Relaxed structures: Sr2AlNbO6

In Sr2AlNbO6, one Nb atom in 4 was replaced by As, Se or Y. All runs used one cell of 40 atoms, in which the atoms and the lattice relaxed.

As substituting for Nb in Sr2AlNbO6 (Fm-3m), 1 in 4, relaxed in r2SCAN (our DFT code):
{"group": "Pm-3m", "cell": {"a": 7.734}, "sites": [["Al", "1a", 0, 0, 0], ["Al", "3c", 0, 0.5, 0.5], ["As", "1b", 0.5, 0.5, 0.5], ["Nb", "3d", 0, 0, 0.5], ["O", "6e", 0, 0, 0.2462], ["O", "6f", 0.2597, 0.5, 0.5], ["O", "12h", 0, 0.2568, 0.5], ["Sr", "8g", 0.2539, 0.2539, 0.2539]]}

As substituting for Nb in Sr2AlNbO6 (Fm-3m), 1 in 4, relaxed in PBEsol (our DFT code):
{"group": "Pm-3m", "cell": {"a": 7.715}, "sites": [["Al", "1a", 0, 0, 0], ["Al", "3c", 0, 0.5, 0.5], ["As", "1b", 0.5, 0.5, 0.5], ["Nb", "3d", 0, 0, 0.5], ["O", "6e", 0, 0, 0.2462], ["O", "6f", 0.2587, 0.5, 0.5], ["O", "12h", 0, 0.2565, 0.5], ["Sr", "8g", 0.2537, 0.2537, 0.2537]]}

As substituting for Nb in Sr2AlNbO6 (Fm-3m), 1 in 4, relaxed in vdW-DF3-opt1 (Quantum ESPRESSO):
{"group": "Pm-3m", "cell": {"a": 7.727}, "sites": [["Al", "1a", 0, 0, 0], ["Al", "3c", 0, 0.5, 0.5], ["As", "1b", 0.5, 0.5, 0.5], ["Nb", "3d", 0, 0, 0.5], ["O", "6e", 0, 0, 0.2461], ["O", "6f", 0.2587, 0.5, 0.5], ["O", "12h", 0, 0.2566, 0.5], ["Sr", "8g", 0.2537, 0.2537, 0.2537]]}

As substituting for Nb in Sr2AlNbO6 (Fm-3m), 1 in 4, relaxed in HSE06 (our DFT code):
{"group": "Pm-3m", "cell": {"a": 7.717}, "sites": [["Al", "1a", 0, 0, 0], ["Al", "3c", 0, 0.5, 0.5], ["As", "1b", 0.5, 0.5, 0.5], ["Nb", "3d", 0, 0, 0.5], ["O", "6e", 0, 0, 0.247], ["O", "6f", 0.2604, 0.5, 0.5], ["O", "12h", 0, 0.2561, 0.5], ["Sr", "8g", 0.2541, 0.2541, 0.2541]]}

As substituting for Nb in Sr2AlNbO6 (Fm-3m), 1 in 4, relaxed in HISS (our DFT code):
{"group": "Pm-3m", "cell": {"a": 7.686}, "sites": [["Al", "1a", 0, 0, 0], ["Al", "3c", 0, 0.5, 0.5], ["As", "1b", 0.5, 0.5, 0.5], ["Nb", "3d", 0, 0, 0.5], ["O", "6e", 0, 0, 0.2472], ["O", "6f", 0.2613, 0.5, 0.5], ["O", "12h", 0, 0.256, 0.5], ["Sr", "8g", 0.2542, 0.2542, 0.2542]]}

Se substituting for Nb in Sr2AlNbO6 (Fm-3m), 1 in 4, spin-polarized, relaxed in r2SCAN (our DFT code):
{"group": "Pm-3m", "cell": {"a": 7.763}, "sites": [["Al", "1a", 0, 0, 0], ["Al", "3c", 0, 0.5, 0.5], ["Nb", "3d", 0, 0, 0.5], ["O", "6e", 0, 0, 0.2461], ["O", "6f", 0.2519, 0.5, 0.5], ["O", "12h", 0, 0.2559, 0.5], ["Se", "1b", 0.5, 0.5, 0.5], ["Sr", "8g", 0.2528, 0.2528, 0.2528]]}

Se substituting for Nb in Sr2AlNbO6 (Fm-3m), 1 in 4, spin-polarized, relaxed in PBEsol (our DFT code):
{"group": "Pm-3m", "cell": {"a": 7.742}, "sites": [["Al", "1a", 0, 0, 0], ["Al", "3c", 0, 0.5, 0.5], ["Nb", "3d", 0, 0, 0.5], ["O", "6e", 0, 0, 0.2461], ["O", "6f", 0.2516, 0.5, 0.5], ["O", "12h", 0, 0.2558, 0.5], ["Se", "1b", 0.5, 0.5, 0.5], ["Sr", "8g", 0.2526, 0.2526, 0.2526]]}

Se substituting for Nb in Sr2AlNbO6 (Fm-3m), 1 in 4, spin-polarized, relaxed in HSE06 (our DFT code):
{"group": "Pm-3m", "cell": {"a": 7.745}, "sites": [["Al", "1a", 0, 0, 0], ["Al", "3c", 0, 0.5, 0.5], ["Nb", "3d", 0, 0, 0.5], ["O", "6e", 0, 0, 0.2469], ["O", "6f", 0.2532, 0.5, 0.5], ["O", "12h", 0, 0.2552, 0.5], ["Se", "1b", 0.5, 0.5, 0.5], ["Sr", "8g", 0.2529, 0.2529, 0.2529]]}

Se substituting for Nb in Sr2AlNbO6 (Fm-3m), 1 in 4, spin-polarized, relaxed in HISS (our DFT code):
{"group": "Pm-3m", "cell": {"a": 7.713}, "sites": [["Al", "1a", 0, 0, 0], ["Al", "3c", 0, 0.5, 0.5], ["Nb", "3d", 0, 0, 0.5], ["O", "6e", 0, 0, 0.2471], ["O", "6f", 0.2541, 0.5, 0.5], ["O", "12h", 0, 0.2551, 0.5], ["Se", "1b", 0.5, 0.5, 0.5], ["Sr", "8g", 0.253, 0.253, 0.253]]}

Y substituting for Nb in Sr2AlNbO6 (Fm-3m), 1 in 4, spin-polarized, relaxed in r2SCAN (our DFT code):
40
Lattice="-0.0021 -7.8805 0.0025 0.002 -0.0025 7.8792 -7.8779 -0.0021 -0.002" pbc="T T T"
O -7.857 -5.943 0.018
O -5.944 -0.023 0.025
O -1.982 -3.963 0.089
O -3.919 -1.979 0.067
O -4.041 -4.016 1.78
O -0.032 -0.021 1.934
O -3.913 -7.81 1.977
Sr -5.923 -5.915 1.959
Sr -1.971 -5.911 1.966
O -7.789 -3.92 1.975
Sr -5.914 -1.962 1.954
Sr -1.964 -1.957 1.962
O -1.785 -3.852 3.837
Al -3.942 -7.881 3.938
Nb -0.003 -7.88 3.939
O -5.902 -7.799 3.908
O -0.084 -5.9 3.916
Y -3.941 -3.94 3.936
Al -0.002 -3.939 3.937
O -4.029 -1.784 3.86
O -3.853 -6.097 4.013
O -6.097 -4.029 4.036
O -7.799 -1.981 3.957
O -1.98 -0.082 3.964
O -7.851 -7.86 5.939
Sr -5.919 -5.924 5.911
Sr -1.969 -5.919 5.919
O -0.094 -3.961 5.898
Sr -5.912 -1.969 5.907
Sr -1.96 -1.966 5.914
O -3.97 -0.071 5.895
O -3.842 -3.865 6.092
O -1.939 -7.858 7.847
O -3.964 -5.902 7.806
O -5.9 -3.918 7.784
Nb -3.941 -7.882 7.877
Al -0.002 -7.881 7.878
Al -3.94 -3.942 7.876
Nb -0.001 -3.941 7.877
O -0.026 -1.938 7.855

Y substituting for Nb in Sr2AlNbO6 (Fm-3m), 1 in 4, spin-polarized, relaxed in PBEsol (our DFT code) (doubtful):
40
Lattice="-0.0035 -7.8526 0.0045 0.004 -0.0045 7.8526 -7.8507 -0.0035 -0.004" pbc="T T T"
O -7.806 -5.923 0.034
O -5.923 -0.049 0.042
O -1.976 -3.974 0.116
O -3.882 -1.973 0.1
O -4.058 -4.039 1.78
Sr -5.892 -1.958 1.942
O -0.049 -0.039 1.927
O -3.882 -7.751 1.972
Sr -5.907 -5.892 1.954
Sr -1.97 -5.886 1.966
O -7.734 -3.893 1.967
Sr -1.959 -1.947 1.957
O -1.785 -3.795 3.795
O -4.059 -1.786 3.81
Al -3.929 -7.855 3.925
Nb -0.004 -7.853 3.927
O -5.883 -7.732 3.879
O -0.124 -5.88 3.887
Y -3.927 -3.928 3.923
Al -0.002 -3.926 3.925
O -3.796 -6.071 4.036
O -7.731 -1.976 3.959
O -1.972 -0.124 3.967
O -6.07 -4.061 4.051
O -7.806 -7.818 5.919
Sr -5.896 -5.909 5.889
Sr -1.963 -5.898 5.904
O -0.121 -3.964 5.879
Sr -5.885 -1.97 5.88
Sr -1.948 -1.964 5.892
O -3.973 -0.105 5.874
O -3.797 -3.817 6.066
O -3.973 -5.884 7.746
O -5.879 -3.882 7.73
O -1.932 -7.807 7.804
Al -3.925 -3.93 7.849
O -0.049 -1.933 7.812
Nb -3.927 -7.857 7.852
Al -0.002 -7.855 7.854
Nb 0 -3.929 7.851
